Relaxed structures from a DFT study of these cases:
- P in place of one Ta atom 1.3 Å below the Al-terminated Al3Ta(110) surface
- P in place of one Ta atom 4.0 Å below the Al-terminated Al3Ta(110) surface

They can include metastable forms, forms that only their symmetry keeps from distorting, and reference structures, such as a clean host or a free molecule. Many lattices were held, and may come from another functional. Learned potentials proposed many of the starting structures, and made any amorphous part.

A slab (42 Al, 1 P and 11 Ta atoms), relaxed in rev-vdW-DF2 with the first 18 atoms held:
54
Lattice="8.5481 0 0 -4.2741 8.1571 0 0 0 24.4" pbc="T T F"
Al 2.137 1.359 5.5
Al 6.411 1.359 5.5
Al -2.137 4.079 5.5
Al 2.137 4.079 5.5
Al -2.137 6.798 5.5
Al 2.137 6.798 5.5
Ta 0 0 6.859
Al 4.274 0 6.859
Al 0 2.719 6.859
Ta 4.274 2.719 6.859
Ta 0 5.438 6.859
Al 4.274 5.438 6.859
Al 2.137 1.359 8.219
Al 6.411 1.359 8.219
Al -2.137 4.079 8.219
Al 2.137 4.079 8.219
Al -2.137 6.798 8.219
Al 2.137 6.798 8.219
Ta 4.274 0.009 9.597
Ta 0 2.713 9.6
Al 4.274 2.729 9.592
Al 0.001 5.439 9.594
Ta 4.274 5.439 9.632
Al 4.274 8.148 9.579
Al 2.141 1.355 10.933
Al 6.407 1.355 10.933
Al 2.147 4.085 10.944
Al 6.401 4.086 10.943
Al -2.143 6.789 10.943
Al 2.143 6.788 10.944
Al 4.273 0 12.298
Al 0 2.701 12.292
Ta 4.274 2.736 12.309
Ta 0 5.428 12.332
Ta 4.275 8.132 12.279
Al 4.273 5.442 12.517
Al 2.136 1.343 13.62
Al 6.411 1.343 13.62
Al 2.136 4.04 13.647
Al 6.41 4.039 13.646
Al -2.129 6.802 13.658
Al 2.129 6.803 13.655
Ta -0.001 2.678 14.967
Ta 0.002 8.15 14.991
Al 4.273 8.073 15.092
Al 4.273 2.825 15.217
Al -0.001 5.4 15.198
Al 2.158 1.412 16.243
Al 6.388 1.413 16.243
Al -2.066 4.083 16.365
Al 2.065 4.08 16.365
P 4.279 6.071 16.498
Al -1.95 6.831 16.477
Al 1.96 6.825 16.472

A slab (42 Al, 1 P and 11 Ta atoms), relaxed in rev-vdW-DF2 with the first 18 atoms held:
54
Lattice="8.5481 0 0 -4.2741 8.1571 0 0 0 24.4" pbc="T T F"
Al 2.137 1.359 5.5
Al 6.411 1.359 5.5
Al -2.137 4.079 5.5
Al 2.137 4.079 5.5
Al -2.137 6.798 5.5
Al 2.137 6.798 5.5
Ta 0 0 6.859
Al 4.274 0 6.859
Al 0 2.719 6.859
Ta 4.274 2.719 6.859
Ta 0 5.438 6.859
Al 4.274 5.438 6.859
Al 2.137 1.359 8.219
Al 6.411 1.359 8.219
Al -2.137 4.079 8.219
Al 2.137 4.079 8.219
Al -2.137 6.798 8.219
Al 2.137 6.798 8.219
Ta 4.271 0.007 9.595
Ta -0.003 2.712 9.595
Al 4.27 2.727 9.583
Al 0.007 5.438 9.594
Ta 4.277 5.438 9.626
Al 4.271 8.148 9.583
Al 2.13 1.365 10.934
Al 6.404 1.354 10.934
Al 6.399 4.084 10.945
Al -2.149 6.792 10.945
Al 2.153 4.086 10.952
Al 2.153 6.79 10.952
Al 4.258 0.01 12.292
Al -0.017 2.709 12.292
Ta 4.268 2.732 12.29
Ta 0.015 5.438 12.323
Ta 4.268 8.144 12.29
Al 4.282 5.438 12.523
Al 2.128 1.369 13.62
Al 6.402 1.351 13.62
Al 2.114 4.042 13.676
Al 6.407 4.049 13.662
Al -2.142 6.828 13.662
Al 2.115 6.834 13.675
Ta 4.26 0.006 14.966
Ta -0.015 2.713 14.966
Al 4.31 2.809 15.167
Al -0.108 5.439 15.153
Al 4.31 8.067 15.167
P 3.57 5.432 15.422
Al 2.143 1.316 16.249
Al 6.418 1.403 16.249
Al 1.881 4.003 16.437
Al -2.095 4.093 16.421
Al -2.096 6.784 16.42
Al 1.886 6.872 16.436

A slab (42 Al, 1 P and 11 Ta atoms), relaxed in rev-vdW-DF2 with the first 18 atoms held:
54
Lattice="8.5481 0 0 -4.2741 8.1571 0 0 0 24.4" pbc="T T F"
Al 2.137 1.359 5.5
Al 6.411 1.359 5.5
Al -2.137 4.079 5.5
Al 2.137 4.079 5.5
Al -2.137 6.798 5.5
Al 2.137 6.798 5.5
Ta 0 0 6.859
Al 4.274 0 6.859
Al 0 2.719 6.859
Ta 4.274 2.719 6.859
Ta 0 5.438 6.859
Al 4.274 5.438 6.859
Al 2.137 1.359 8.219
Al 6.411 1.359 8.219
Al -2.137 4.079 8.219
Al 2.137 4.079 8.219
Al -2.137 6.798 8.219
Al 2.137 6.798 8.219
Ta 4.274 0 9.614
Ta 0 2.697 9.625
Al 4.274 2.726 9.584
Al 0 5.431 9.584
Ta 4.274 5.46 9.625
Al 0 0 9.721
Al 2.14 1.38 10.916
Al 6.407 1.38 10.917
Al -2.134 6.777 10.916
Al 2.133 6.777 10.917
Al -2.137 4.078 10.961
Al 2.137 4.078 10.961
Al 0 2.67 12.336
Ta 4.274 2.688 12.299
Ta 0 5.467 12.298
Al 4.273 5.485 12.336
Al -0.001 8.156 12.298
Al 2.182 1.382 13.695
Al 6.366 1.382 13.695
Al 2.136 4.077 13.67
Al 6.41 4.077 13.67
Al -2.092 6.772 13.695
Al 2.091 6.772 13.695
P 4.273 8.154 13.772
Ta 0 8.156 14.986
Ta 0 2.586 15.054
Ta 4.274 5.568 15.054
Al 4.274 2.794 15.217
Al 0 5.36 15.215
Al -4.274 8.156 16.22
Al -2.137 4.077 16.346
Al 2.136 4.077 16.346
Al 2.252 1.385 16.359
Al 6.296 1.385 16.359
Al -2.022 6.769 16.359
Al 2.022 6.769 16.359

A slab (42 Al, 1 P and 11 Ta atoms), relaxed in rev-vdW-DF2 with the first 18 atoms held:
54
Lattice="8.5481 0 0 -4.2741 8.1571 0 0 0 24.4" pbc="T T F"
Al 2.137 1.359 5.5
Al 6.411 1.359 5.5
Al -2.137 4.079 5.5
Al 2.137 4.079 5.5
Al -2.137 6.798 5.5
Al 2.137 6.798 5.5
Ta 0 0 6.859
Al 4.274 0 6.859
Al 0 2.719 6.859
Ta 4.274 2.719 6.859
Ta 0 5.438 6.859
Al 4.274 5.438 6.859
Al 2.137 1.359 8.219
Al 6.411 1.359 8.219
Al -2.137 4.079 8.219
Al 2.137 4.079 8.219
Al -2.137 6.798 8.219
Al 2.137 6.798 8.219
Ta 4.292 0 9.611
Ta -0.006 2.723 9.604
Al 4.325 2.725 9.595
Al 0.051 5.432 9.595
Ta 4.268 5.434 9.604
Al 8.542 0 9.715
Al 2.201 1.402 10.909
Al 6.427 1.372 10.935
Al -2.074 6.755 10.909
Al 2.153 6.785 10.935
Al -2.138 4.083 10.961
Al 2.136 4.074 10.961
Al 4.363 0 12.327
Al -0.004 2.575 12.343
Ta 4.282 2.724 12.323
Ta 0.008 5.433 12.323
Al 4.269 5.582 12.343
P 0.84 0 12.386
Al 2.122 4.079 13.648
Al 6.396 4.078 13.648
Al 2.232 1.417 13.742
Al 6.427 1.377 13.678
Al -2.042 6.741 13.741
Al 2.153 6.781 13.678
Ta 4.303 0 15.042
Ta -0.012 2.742 15.08
Ta 4.262 5.415 15.08
Al 4.306 2.715 15.249
Al 0.032 5.442 15.249
Al 0.003 0 15.293
Al 6.426 1.359 16.324
Al -2.124 4.091 16.293
Al 2.15 4.067 16.293
Al 2.153 6.799 16.324
Al 2.13 1.341 16.354
Al -2.144 6.817 16.353
